Relaxed structures from a DFT study of SiH3(NiPr2) adsorbed on bare amorphous InGaZnO4

They can include metastable forms and reference structures, such as a clean host or a free molecule. Learned potentials proposed many of the starting structures, and made any amorphous part.

A slab (C6Ga12H23In12NO51SiZn12), relaxed in r2SCAN+rVV10 with the first 49 atoms held:
118
Lattice="10.829 0 0 0.3179 10.7511 0 0 0 32" pbc="T T F"
H 6.159 1.301 5.038
H 9.985 6.903 5
O 6.706 1.677 5.732
H 1.831 8.44 5.737
O 10.09 6.826 5.95
H 6.772 5.285 6.134
O 8.868 9.608 6.05
O 2.513 8.651 6.381
H 3.297 10.146 6.561
Zn 3.717 7.121 6.902
Zn 6.086 3.032 7.03
O 6.423 4.947 6.963
O 2.601 5.678 7.016
In 7.698 0.346 7.124
Zn 0.766 6.134 7.088
Ga 9.493 8.29 7.071
O 3.888 10.652 7.162
O 5.386 7.717 7.442
O 4.489 2.702 8.114
O 0.259 7.92 8.051
O 1.716 3.176 8.243
Zn 1.709 9.127 8.236
Ga 4.83 9.322 8.173
O 7.258 2.042 8.269
In 2.622 1.39 8.402
H 9.552 5.044 8.396
O 10.501 5.272 8.447
O 8.415 7.617 8.45
O 6.345 10.305 8.376
In 3.377 4.463 8.578
In 6.727 6.307 8.645
O 9.246 10.389 8.787
O 0.994 0.127 8.881
O 3.435 8.629 9.243
In 5.629 1.426 9.6
O 8.09 4.944 9.619
O 4.987 5.459 9.582
Ga 10.218 0.599 9.681
O 9.913 2.411 9.734
Zn 8.079 2.971 9.749
In 10.23 7.105 9.838
In 7.68 9.351 9.783
In 0.573 3.853 9.89
O 3.678 0.929 10.12
O 2.184 5.177 10.183
Zn 4.381 7.154 10.381
O 6.287 7.765 10.385
O 6.467 2.804 10.964
Zn 2.419 8.977 10.968
O 0.606 8.437 10.882
O 6.517 0.045 11.039
O 10.406 5.496 11.161
O 8.805 8.28 11.224
Zn 5.69 4.531 11.25
Ga 8.66 5.025 11.407
O 9.979 0.274 11.505
O 1.463 2.5 11.61
Ga 2.877 1.25 11.755
O 3.283 7.4 11.893
Ga 10.237 9.234 12.034
O 7.1 5.641 12.137
Ga 7.12 7.49 12.144
In 2.403 5.493 12.179
O 8.97 3.445 12.267
O 2.491 10.402 12.29
O 4.212 4.53 12.527
In 10.517 2.037 12.633
In 6.362 0.97 12.826
O 4.253 1.569 12.955
O 5.766 8.281 13.289
O 1.101 5.993 13.611
Zn 3.918 8.183 13.566
O 8.31 7.654 13.651
Ga 4.586 3.238 13.765
O 10.674 9.351 13.801
Ga 8.146 3.259 13.939
O 6.397 2.789 13.956
Zn 1.727 10.133 14.032
O 9.035 1.624 14.06
O 0.477 3.323 14.367
O 7.391 10.435 14.375
Ga 10.686 5.023 14.537
Zn 0.817 7.68 14.62
Ga 6.997 8.677 14.634
O 8.789 4.784 14.748
O 2.53 8.528 14.735
Zn 9.311 10.59 14.781
Ga 8.566 6.638 15.215
O 3.71 3.465 15.306
O 1.08 0.683 15.431
In 1.957 2.631 15.612
O 10.386 6.563 15.618
O 7.302 7.612 16.086
H 10.08 10.356 16.186
Si 0.159 0.706 16.825
H 9.902 1.703 16.921
H 10.528 3.977 17.12
H 4.162 2.482 17.247
H 1.357 4.66 17.231
H 2.811 0.37 17.441
N 1.449 1.925 17.643
C 0.523 4.222 17.797
H 0.635 10.373 17.818
C 2.653 1.178 18.166
C 3.919 2.03 18.211
H 4.761 1.402 18.508
H 0.163 5.011 18.46
C 0.96 2.988 18.576
H 9.715 2.449 18.979
H 3.836 2.83 18.95
H 1.814 3.277 19.194
C 2.425 0.536 19.533
C 10.662 2.537 19.511
H 1.856 10.658 19.556
H 3.605 10.661 19.771
H 0.05 1.582 19.984
H 2.346 1.292 20.317
H 10.53 3.281 20.299

A slab (C6Ga12H23In12NO51SiZn12), relaxed in r2SCAN+rVV10 with the first 49 atoms held:
118
Lattice="10.829 0 0 0.3179 10.7511 0 0 0 32" pbc="T T F"
H 6.159 1.301 5.038
H 9.985 6.903 5
O 6.706 1.677 5.732
H 1.831 8.44 5.737
O 10.09 6.826 5.95
H 6.772 5.285 6.134
O 8.868 9.608 6.05
O 2.513 8.651 6.381
H 3.297 10.146 6.561
Zn 3.717 7.121 6.902
Zn 6.086 3.032 7.03
O 6.423 4.947 6.963
O 2.601 5.678 7.016
In 7.698 0.346 7.124
Zn 0.766 6.134 7.088
Ga 9.493 8.29 7.071
O 3.888 10.652 7.162
O 5.386 7.717 7.442
O 4.489 2.702 8.114
O 0.259 7.92 8.051
O 1.716 3.176 8.243
Zn 1.709 9.127 8.236
Ga 4.83 9.322 8.173
O 7.258 2.042 8.269
In 2.622 1.39 8.402
H 9.552 5.044 8.396
O 10.501 5.272 8.447
O 8.415 7.617 8.45
O 6.345 10.305 8.376
In 3.377 4.463 8.578
In 6.727 6.307 8.645
O 9.246 10.389 8.787
O 0.994 0.127 8.881
O 3.435 8.629 9.243
In 5.629 1.426 9.6
O 8.09 4.944 9.619
O 4.987 5.459 9.582
Ga 10.218 0.599 9.681
O 9.913 2.411 9.734
Zn 8.079 2.971 9.749
In 10.23 7.105 9.838
In 7.68 9.351 9.783
In 0.573 3.853 9.89
O 3.678 0.929 10.12
O 2.184 5.177 10.183
Zn 4.381 7.154 10.381
O 6.287 7.765 10.385
O 6.467 2.804 10.964
Zn 2.419 8.977 10.968
O 6.564 0.069 10.991
O 0.606 8.392 11.062
O 10.43 5.517 11.198
O 8.833 8.301 11.168
Zn 5.708 4.56 11.283
O 1.508 2.455 11.359
Ga 8.697 4.987 11.418
O 9.987 0.261 11.519
Ga 2.94 1.268 11.823
O 3.272 7.31 11.936
Ga 7.162 7.517 12.101
In 2.414 5.394 12.216
O 7.163 5.666 12.165
Ga 10.184 9.245 12.159
O 9.011 3.381 12.276
O 2.97 10.224 12.272
In 10.656 1.991 12.569
O 4.286 4.56 12.613
In 6.481 1.188 12.654
O 4.411 1.677 12.897
O 5.902 8.438 13.249
Zn 3.996 8.522 13.322
O 8.469 7.81 13.511
O 1.514 1.464 13.807
Ga 4.745 3.276 13.849
O 1.28 4.636 13.81
O 6.589 2.909 13.927
O 10.711 9.643 13.926
Zn 1.889 10.351 13.932
Ga 8.329 3.389 14.025
O 7.719 10.675 14.133
O 9.561 2.057 14.428
Ga 7.216 8.959 14.463
O 2.612 8.723 14.645
O 8.906 4.986 14.772
Zn 0.894 8.082 14.794
Zn 9.14 0.226 15.05
Ga 10.78 5.03 15.034
In 2.002 2.938 15.13
Ga 8.697 6.851 15.075
O 3.918 3.322 15.434
O 10.558 6.808 15.453
H 6.857 1.269 15.825
O 7.589 7.977 15.971
H 0.634 1.514 16.306
O 0.468 3.781 16.265
H 1.211 10.39 16.504
H 10.975 8.945 16.568
H 7.16 2.749 16.749
C 6.936 1.687 16.826
H 9.099 3.151 16.765
Si 10.342 2.361 16.931
N 9.291 0.676 17.062
C 0.637 9.734 17.152
H 5.947 1.608 17.285
C 7.927 0.924 17.692
H 8.919 8.816 17.8
H 1.333 9.24 17.832
H 7.811 10.684 17.825
C 10.363 10.441 17.927
H 10.764 2.445 18.356
C 9.51 9.338 18.559
H 10.517 0.267 18.731
H 8.296 2.648 18.965
H 10.186 8.613 19.017
C 8.022 1.597 19.062
H 8.84 9.693 19.34
H 7.043 1.554 19.542
H 8.742 1.122 19.727

A slab (C6Ga12H23In12NO51SiZn12), relaxed in r2SCAN+rVV10 with the first 49 atoms held:
118
Lattice="10.829 0 0 0.3179 10.7511 0 0 0 32" pbc="T T F"
H 6.159 1.301 5.038
H 9.985 6.903 5
O 6.706 1.677 5.732
H 1.831 8.44 5.737
O 10.09 6.826 5.95
H 6.772 5.285 6.134
O 8.868 9.608 6.05
O 2.513 8.651 6.381
H 3.297 10.146 6.561
Zn 3.717 7.121 6.902
Zn 6.086 3.032 7.03
O 6.423 4.947 6.963
O 2.601 5.678 7.016
In 7.698 0.346 7.124
Zn 0.766 6.134 7.088
Ga 9.493 8.29 7.071
O 3.888 10.652 7.162
O 5.386 7.717 7.442
O 4.489 2.702 8.114
O 0.259 7.92 8.051
O 1.716 3.176 8.243
Zn 1.709 9.127 8.236
Ga 4.83 9.322 8.173
O 7.258 2.042 8.269
In 2.622 1.39 8.402
H 9.552 5.044 8.396
O 10.501 5.272 8.447
O 8.415 7.617 8.45
O 6.345 10.305 8.376
In 3.377 4.463 8.578
In 6.727 6.307 8.645
O 9.246 10.389 8.787
O 0.994 0.127 8.881
O 3.435 8.629 9.243
In 5.629 1.426 9.6
O 8.09 4.944 9.619
O 4.987 5.459 9.582
Ga 10.218 0.599 9.681
O 9.913 2.411 9.734
Zn 8.079 2.971 9.749
In 10.23 7.105 9.838
In 7.68 9.351 9.783
In 0.573 3.853 9.89
O 3.678 0.929 10.12
O 2.184 5.177 10.183
Zn 4.381 7.154 10.381
O 6.287 7.765 10.385
O 6.467 2.804 10.964
Zn 2.419 8.977 10.968
O 6.573 0.072 10.992
O 0.607 8.39 11.064
O 10.431 5.518 11.198
O 8.834 8.299 11.165
Zn 5.707 4.56 11.284
O 1.508 2.459 11.351
Ga 8.697 4.989 11.416
O 9.989 0.256 11.521
Ga 2.939 1.269 11.828
O 3.272 7.307 11.934
Ga 7.166 7.52 12.099
In 2.412 5.395 12.217
O 7.166 5.668 12.169
Ga 10.184 9.238 12.162
O 9.009 3.382 12.27
O 2.982 10.219 12.27
In 10.656 1.994 12.56
O 4.285 4.558 12.614
In 6.486 1.184 12.659
O 4.418 1.675 12.895
O 5.904 8.449 13.234
Zn 3.997 8.516 13.319
O 8.479 7.82 13.51
O 1.532 1.462 13.777
O 1.274 4.654 13.821
O 6.592 2.906 13.935
Ga 4.746 3.272 13.85
O 10.721 9.638 13.93
Zn 1.898 10.347 13.924
Ga 8.332 3.392 14.02
O 7.729 10.676 14.148
O 9.563 2.061 14.421
Ga 7.209 8.961 14.459
O 2.604 8.709 14.637
O 8.913 4.981 14.782
Zn 0.888 8.073 14.82
Zn 9.174 0.221 15.038
In 1.994 2.941 15.114
Ga 10.785 5.045 15.063
Ga 8.678 6.84 15.068
O 3.911 3.312 15.43
O 10.538 6.824 15.484
H 7.018 1.4 15.818
O 7.523 7.932 15.945
H 0.63 1.529 16.189
H 0.888 9.898 16.198
O 0.486 3.796 16.286
H 9.14 3.12 16.849
C 7.027 1.659 16.874
Si 10.392 2.336 16.935
H 7.207 2.728 16.974
N 9.381 0.637 17.054
H 6.017 1.472 17.248
H 9.254 8.69 17.249
C 0.988 10.034 17.28
H 1.429 0.048 17.423
C 8 0.805 17.677
H 1.366 9.105 17.708
H 7.888 10.552 17.687
C 10.465 10.387 17.888
C 9.684 9.104 18.165
H 0.073 2.358 18.335
H 10.356 8.363 18.597
H 10.356 0.122 18.848
H 8.864 9.245 18.868
C 8.051 1.322 19.113
H 8.491 2.32 19.154
H 7.032 1.395 19.495
H 8.609 0.673 19.787

A slab (C6Ga12H23In12NO51SiZn12), relaxed in r2SCAN+rVV10 with the first 49 atoms held:
118
Lattice="10.829 0 0 0.3179 10.7511 0 0 0 32" pbc="T T F"
H 6.159 1.301 5.038
H 9.985 6.903 5
O 6.706 1.677 5.732
H 1.831 8.44 5.737
O 10.09 6.826 5.95
H 6.772 5.285 6.134
O 8.868 9.608 6.05
O 2.513 8.651 6.381
H 3.297 10.146 6.561
Zn 3.717 7.121 6.902
Zn 6.086 3.032 7.03
O 6.423 4.947 6.963
O 2.601 5.678 7.016
In 7.698 0.346 7.124
Zn 0.766 6.134 7.088
Ga 9.493 8.29 7.071
O 3.888 10.652 7.162
O 5.386 7.717 7.442
O 4.489 2.702 8.114
O 0.259 7.92 8.051
O 1.716 3.176 8.243
Zn 1.709 9.127 8.236
Ga 4.83 9.322 8.173
O 7.258 2.042 8.269
In 2.622 1.39 8.402
H 9.552 5.044 8.396
O 10.501 5.272 8.447
O 8.415 7.617 8.45
O 6.345 10.305 8.376
In 3.377 4.463 8.578
In 6.727 6.307 8.645
O 9.246 10.389 8.787
O 0.994 0.127 8.881
O 3.435 8.629 9.243
In 5.629 1.426 9.6
O 8.09 4.944 9.619
O 4.987 5.459 9.582
Ga 10.218 0.599 9.681
O 9.913 2.411 9.734
Zn 8.079 2.971 9.749
In 10.23 7.105 9.838
In 7.68 9.351 9.783
In 0.573 3.853 9.89
O 3.678 0.929 10.12
O 2.184 5.177 10.183
Zn 4.381 7.154 10.381
O 6.287 7.765 10.385
O 6.467 2.804 10.964
Zn 2.419 8.977 10.968
O 0.612 8.444 10.9
O 6.554 0.066 11.018
O 10.454 5.532 11.208
O 8.837 8.269 11.164
Zn 5.709 4.569 11.287
Ga 8.713 5.018 11.399
O 9.936 0.255 11.514
O 1.451 2.446 11.45
Ga 2.904 1.272 11.791
O 3.252 7.329 11.935
Ga 7.155 7.535 12.117
Ga 10.233 9.209 12.099
In 2.376 5.42 12.216
O 7.178 5.675 12.175
O 9.003 3.409 12.25
O 2.927 10.254 12.278
O 4.267 4.611 12.602
In 6.396 1.219 12.662
In 10.559 1.927 12.651
O 4.334 1.729 12.898
O 5.865 8.442 13.243
Zn 3.968 8.503 13.365
O 8.412 7.914 13.54
Ga 4.683 3.329 13.847
O 1.263 4.706 13.848
O 10.892 9.417 13.768
O 6.523 2.965 13.929
Zn 1.854 10.323 13.94
O 1.306 1.44 13.999
Ga 8.244 3.535 13.952
O 7.089 0.029 14.325
O 9.336 2.12 14.448
Ga 7.123 8.986 14.505
O 8.888 5.091 14.719
O 2.673 8.738 14.74
Zn 0.961 8.035 14.82
In 1.947 2.99 15.127
Ga 10.747 5.087 15.064
Ga 8.712 6.957 15.095
O 3.864 3.361 15.437
Zn 8.412 0.779 15.464
O 10.549 6.853 15.538
O 7.553 8.02 16.007
H 6.363 1.707 16.302
O 0.438 3.836 16.297
H 0.374 10.457 16.277
H 9.83 9.321 16.368
H 0.293 1.567 16.558
H 9.018 3.474 16.791
H 7.005 3.242 16.915
C 10.597 9.848 16.948
Si 10.178 2.601 17.105
C 6.635 2.26 17.208
N 8.871 1.09 17.36
H 0.411 9.093 17.409
H 5.7 2.416 17.75
C 9.905 10.686 18.017
C 7.609 1.488 18.089
H 8.258 9.282 18.215
H 7.101 0.557 18.342
H 10.566 2.786 18.528
H 10.352 0.363 18.681
C 9.03 9.742 18.838
H 8.23 3.258 19.19
H 9.667 8.937 19.209
C 7.885 2.243 19.386
H 8.569 10.216 19.703
H 8.639 1.744 19.996
H 6.964 2.307 19.969

A slab (C6Ga12H23In12NO51SiZn12), relaxed in r2SCAN+rVV10 with the first 49 atoms held:
118
Lattice="10.829 0 0 0.3179 10.7511 0 0 0 32" pbc="T T F"
H 6.159 1.301 5.038
H 9.985 6.903 5
O 6.706 1.677 5.732
H 1.831 8.44 5.737
O 10.09 6.826 5.95
H 6.772 5.285 6.134
O 8.868 9.608 6.05
O 2.513 8.651 6.381
H 3.297 10.146 6.561
Zn 3.717 7.121 6.902
Zn 6.086 3.032 7.03
O 6.423 4.947 6.963
O 2.601 5.678 7.016
In 7.698 0.346 7.124
Zn 0.766 6.134 7.088
Ga 9.493 8.29 7.071
O 3.888 10.652 7.162
O 5.386 7.717 7.442
O 4.489 2.702 8.114
O 0.259 7.92 8.051
O 1.716 3.176 8.243
Zn 1.709 9.127 8.236
Ga 4.83 9.322 8.173
O 7.258 2.042 8.269
In 2.622 1.39 8.402
H 9.552 5.044 8.396
O 10.501 5.272 8.447
O 8.415 7.617 8.45
O 6.345 10.305 8.376
In 3.377 4.463 8.578
In 6.727 6.307 8.645
O 9.246 10.389 8.787
O 0.994 0.127 8.881
O 3.435 8.629 9.243
In 5.629 1.426 9.6
O 8.09 4.944 9.619
O 4.987 5.459 9.582
Ga 10.218 0.599 9.681
O 9.913 2.411 9.734
Zn 8.079 2.971 9.749
In 10.23 7.105 9.838
In 7.68 9.351 9.783
In 0.573 3.853 9.89
O 3.678 0.929 10.12
O 2.184 5.177 10.183
Zn 4.381 7.154 10.381
O 6.287 7.765 10.385
O 6.467 2.804 10.964
Zn 2.419 8.977 10.968
O 6.548 0.062 11.015
O 0.616 8.421 10.97
O 10.417 5.533 11.182
O 8.835 8.32 11.188
Zn 5.699 4.553 11.274
O 1.545 2.442 11.375
Ga 8.689 5.002 11.415
O 10.046 0.334 11.559
Ga 2.935 1.247 11.799
O 3.233 7.289 11.931
Ga 10.234 9.291 12.047
Ga 7.137 7.509 12.118
In 2.365 5.345 12.224
O 7.144 5.658 12.16
O 8.989 3.41 12.282
O 2.929 10.228 12.287
O 4.256 4.559 12.559
In 6.375 1.173 12.684
In 10.767 2.211 12.696
O 4.328 1.661 12.952
O 5.85 8.381 13.285
Zn 3.95 8.462 13.339
O 1.008 4.439 13.521
O 8.407 7.751 13.547
O 6.478 2.9 13.942
Ga 4.605 3.305 13.851
O 10.697 9.538 13.859
O 1.39 1.444 14.045
Ga 8.225 3.377 13.994
Zn 1.875 10.352 13.954
O 7.546 10.621 14.214
Zn 9.108 0.156 14.427
O 9.418 2.006 14.388
Ga 7.155 8.855 14.534
O 2.56 8.706 14.654
O 8.902 4.892 14.833
Zn 0.88 7.999 14.776
Ga 10.814 4.901 14.921
Ga 8.711 6.765 15.088
O 3.703 3.565 15.351
O 10.592 6.693 15.403
In 2.146 2.38 15.743
O 7.605 7.874 16.019
H 7.591 2.168 16.233
H 10.359 0.445 16.302
O 0.474 3.751 16.3
H 7.674 3.85 16.813
H 2.161 1.246 17.04
C 7.377 2.831 17.073
H 9.177 10.606 17.11
C 9.936 0.025 17.225
H 6.296 2.834 17.225
H 10.722 9.806 17.412
Si 10.573 3.662 17.807
H 9.76 4.893 17.942
N 9.579 2.314 18.14
H 0.475 1.2 18.348
C 8.111 2.351 18.316
C 10.225 1.014 18.365
H 7.8 1.316 18.485
H 0.899 3.618 18.735
H 7.951 4.216 19.409
C 7.707 3.16 19.546
C 9.909 0.404 19.729
H 6.631 3.087 19.715
H 8.858 0.126 19.826
H 10.819 10.25 19.876
H 8.224 2.802 20.436
H 10.155 1.108 20.524

A slab (C6Ga12H23In12NO51SiZn12), relaxed in r2SCAN+rVV10 with the first 49 atoms held:
118
Lattice="10.829 0 0 0.3179 10.7511 0 0 0 32" pbc="T T F"
H 6.159 1.301 5.038
H 9.985 6.903 5
O 6.706 1.677 5.732
H 1.831 8.44 5.737
O 10.09 6.826 5.95
H 6.772 5.285 6.134
O 8.868 9.608 6.05
O 2.513 8.651 6.381
H 3.297 10.146 6.561
Zn 3.717 7.121 6.902
Zn 6.086 3.032 7.03
O 6.423 4.947 6.963
O 2.601 5.678 7.016
In 7.698 0.346 7.124
Zn 0.766 6.134 7.088
Ga 9.493 8.29 7.071
O 3.888 10.652 7.162
O 5.386 7.717 7.442
O 4.489 2.702 8.114
O 0.259 7.92 8.051
O 1.716 3.176 8.243
Zn 1.709 9.127 8.236
Ga 4.83 9.322 8.173
O 7.258 2.042 8.269
In 2.622 1.39 8.402
H 9.552 5.044 8.396
O 10.501 5.272 8.447
O 8.415 7.617 8.45
O 6.345 10.305 8.376
In 3.377 4.463 8.578
In 6.727 6.307 8.645
O 9.246 10.389 8.787
O 0.994 0.127 8.881
O 3.435 8.629 9.243
In 5.629 1.426 9.6
O 8.09 4.944 9.619
O 4.987 5.459 9.582
Ga 10.218 0.599 9.681
O 9.913 2.411 9.734
Zn 8.079 2.971 9.749
In 10.23 7.105 9.838
In 7.68 9.351 9.783
In 0.573 3.853 9.89
O 3.678 0.929 10.12
O 2.184 5.177 10.183
Zn 4.381 7.154 10.381
O 6.287 7.765 10.385
O 6.467 2.804 10.964
Zn 2.419 8.977 10.968
O 0.568 8.48 10.909
O 6.577 0.086 10.957
O 10.421 5.548 11.204
Zn 5.716 4.574 11.292
O 1.52 2.465 11.412
Ga 8.691 5.005 11.428
O 8.751 8.314 11.376
O 9.981 0.315 11.505
Ga 2.943 1.258 11.815
O 3.234 7.316 11.919
Ga 10.219 9.307 12.08
O 9.01 3.378 12.239
In 2.409 5.385 12.218
O 7.169 5.712 12.187
Ga 7.088 7.565 12.171
O 2.877 10.246 12.294
In 6.503 1.255 12.598
In 10.681 1.993 12.623
O 4.292 4.564 12.612
O 4.412 1.668 12.875
O 5.764 8.578 13.129
Zn 3.861 8.532 13.348
Ga 4.723 3.252 13.837
O 1.28 4.694 13.803
O 10.746 9.565 13.806
O 6.573 2.946 13.948
O 7.408 0.002 13.993
O 1.468 1.479 13.967
Ga 8.34 3.318 13.99
O 8.067 7.779 13.975
Zn 1.85 10.366 14.005
O 9.488 1.948 14.374
Ga 6.928 9.207 14.428
H 6.073 6.156 14.56
O 8.979 4.878 14.734
O 2.509 8.695 14.703
Zn 0.74 8.116 14.86
Zn 9.136 0.153 14.998
Ga 10.852 5.045 15.138
In 1.976 3.024 15.212
Ga 8.586 6.619 15.236
O 3.933 3.304 15.437
H 4.679 5.421 15.352
C 5.505 6.12 15.494
O 10.435 6.821 15.555
H 5.079 7.105 15.69
O 6.433 9.009 16.157
H 9.72 10.191 16.345
O 0.607 3.913 16.388
H 6.747 4.642 16.389
C 6.318 5.606 16.672
H 8.852 4.056 16.957
N 7.521 6.515 16.963
Si 7.085 8.255 17.402
H 4.619 4.684 17.519
H 9.46 6.386 17.764
H 8.402 8.784 17.81
C 5.39 5.379 17.857
C 8.639 4.426 17.957
C 8.496 5.939 18.026
H 4.902 6.302 18.173
H 7.76 3.913 18.348
H 6.133 8.22 18.527
H 9.496 4.145 18.569
H 5.889 4.933 18.713
C 8.181 6.363 19.461
H 8.225 7.441 19.609
H 7.214 6.003 19.804
H 8.947 5.924 20.103

A slab (Ga12H6In12O51Zn12), relaxed in r2SCAN+rVV10 with the first 49 atoms held:
93
Lattice="10.829 0 0 0.3179 10.7511 0 0 0 28" pbc="T T F"
H 6.159 1.301 5.038
H 9.985 6.903 5
O 6.706 1.677 5.732
H 1.831 8.44 5.737
O 10.09 6.826 5.95
H 6.772 5.285 6.134
O 8.868 9.608 6.05
O 2.513 8.651 6.381
H 3.297 10.146 6.561
Zn 3.717 7.121 6.902
Zn 6.086 3.032 7.03
O 6.423 4.947 6.963
O 2.601 5.678 7.016
In 7.698 0.346 7.124
Zn 0.766 6.134 7.088
Ga 9.493 8.29 7.071
O 3.888 10.652 7.162
O 5.386 7.717 7.442
O 4.489 2.702 8.114
O 0.259 7.92 8.051
O 1.716 3.176 8.243
Zn 1.709 9.127 8.236
Ga 4.83 9.322 8.173
O 7.258 2.042 8.269
In 2.622 1.39 8.402
H 9.552 5.044 8.396
O 10.501 5.272 8.447
O 8.415 7.617 8.45
O 6.345 10.305 8.376
In 3.377 4.463 8.578
In 6.727 6.307 8.645
O 9.246 10.389 8.787
O 0.994 0.127 8.881
O 3.435 8.629 9.243
In 5.629 1.426 9.6
O 8.09 4.944 9.619
O 4.987 5.459 9.582
Ga 10.218 0.599 9.681
O 9.913 2.411 9.734
Zn 8.079 2.971 9.749
In 10.23 7.105 9.838
In 7.68 9.351 9.783
In 0.573 3.853 9.89
O 3.678 0.929 10.12
O 2.184 5.177 10.183
Zn 4.381 7.154 10.381
O 6.287 7.765 10.385
O 6.467 2.804 10.964
Zn 2.419 8.977 10.968
O 0.61 8.433 10.906
O 6.516 0.062 11.033
O 10.404 5.485 11.163
O 8.818 8.281 11.209
Zn 5.679 4.555 11.258
Ga 8.665 4.986 11.415
O 9.999 0.288 11.546
O 1.474 2.494 11.574
Ga 2.879 1.265 11.752
O 3.29 7.409 11.885
Ga 10.24 9.232 12.044
O 7.114 5.649 12.139
Ga 7.12 7.5 12.14
In 2.331 5.563 12.179
O 8.961 3.395 12.279
O 2.746 10.318 12.257
O 4.198 4.652 12.56
In 6.296 1.139 12.73
In 10.604 2.049 12.779
O 4.208 1.735 12.99
O 5.76 8.32 13.258
O 1.024 6.306 13.516
Zn 3.907 8.259 13.512
O 8.299 7.773 13.633
Ga 4.662 3.41 13.809
O 6.432 2.91 13.94
O 10.633 9.437 13.851
Ga 8.191 3.372 13.987
Zn 1.852 10.136 13.962
O 0.546 3.684 14.179
O 9.123 1.822 14.334
O 7.365 10.571 14.253
O 1.009 1.097 14.367
Zn 9.281 10.714 14.37
Ga 10.661 5.29 14.472
Ga 6.966 8.815 14.573
O 8.78 4.978 14.683
Zn 0.86 7.83 14.753
O 2.588 8.615 14.792
In 2.09 2.615 14.958
Ga 8.547 6.807 15.234
O 3.745 3.545 15.373
O 10.366 6.74 15.653
O 7.302 7.827 16.07
